KMn3O6 (C2/m)

KMn3O6 was built from NaMn3O6 (C2/m; itself a constructed crystal) by replacing Na by K.

Method
VASP relaxed the cell in r2SCAN, with PBE PAW potentials (O, K_sv, Mn_pv), a 520 eV cutoff, Gaussian smearing of 0.02 eV. That geometry also served for local-orbital LDA+U (SIESTA; U = 4.5 eV on Mn 3d). A copy was also relaxed with PBEsol (VASP).

Computing times, on virtual CPUs of a shared Intel Xeon server
Method | k-points | One run
r2SCAN (VASP) | 6×6×5 | not given
PBEsol (VASP) | 6×6×5 | not given
LDA+U (SIESTA) | 6×6×5 | 96 s on 4 CPUs
TASK (VASP) | 6×6×5 | not given
PBEsol+DMFT (w2dynamics) | 8×8×6 | not given
One run is the wall time to compute the 10-atom cell from scratch, at fixed geometry with those k-points, plus any analysis of its bands, orbitals and charges, which differs between methods. DMFT's k-points and times are for primitive cells, which can have fewer atoms, and one run covers its bands and all the iterations of its loop.

r2SCAN often misses the gap of magnetic compounds like this one. The formation energy's elemental references include antiferromagnetic fcc Mn. Bulk KMn3O6 was computed with parallel spins. At its relaxed geometry under PBEsol, one antiparallel start ends about 15 meV per magnetic atom higher, and no other order was tried.

Properties
Property | r2SCAN | PBEsol | LDA+U
Formation energy (eV/atom) | −2.081 | −1.865 | n/a
Spin moment per atom (μB) | 0.80 | 0.80 | 1.00
Volume per atom (Å³) | 13.42 | 13.23 | n/a

It has no band gap in r2SCAN. The machine-learned potential CHGNet 0.3.0 disagrees on the volume per atom, giving 14.88 Å³. r2SCAN in the program GPAW has no result, as it didn't converge within the allowed steps. Dynamical mean-field theory (PBEsol+DMFT in w2dynamics; U = 6.8 eV and J = 0.76 eV on Mn d; a static U of 8 eV on O p) describes the paramagnet at 600 K. Such results depend on U and J, and some true Mott insulators stay metals. The paramagnet is a metal whose carriers scatter strongly off the large moments of Mn, so no mass enhancement is given. It has unscreened d moments of up to 2.9 μB. These are doubtful, since the loop parted the Mn sites' d counts by 0.4 electrons, which may be an artefact of its fixed density.

Stability
At 0 K, the machine-learned potential CHGNet 0.3.0 finds it unstable against strain.

Structure
The crystal is monoclinic (C2/m). Its primitive cell in POSCAR format:
KMn3O6
1.0
2.4591 -4.2551 0.0334
2.4591 4.2551 0.0334
-1.7125 0 6.3912
O K Mn
6 1 3
Direct
0.2171 0.2171 0.654
0.7829 0.7829 0.346
0.8849 0.5524 0.655
0.1151 0.4476 0.345
0.4476 0.1151 0.345
0.5524 0.8849 0.655
0 0 0
0.5 0.5 0.5
0.8323 0.1677 0.5
0.1677 0.8323 0.5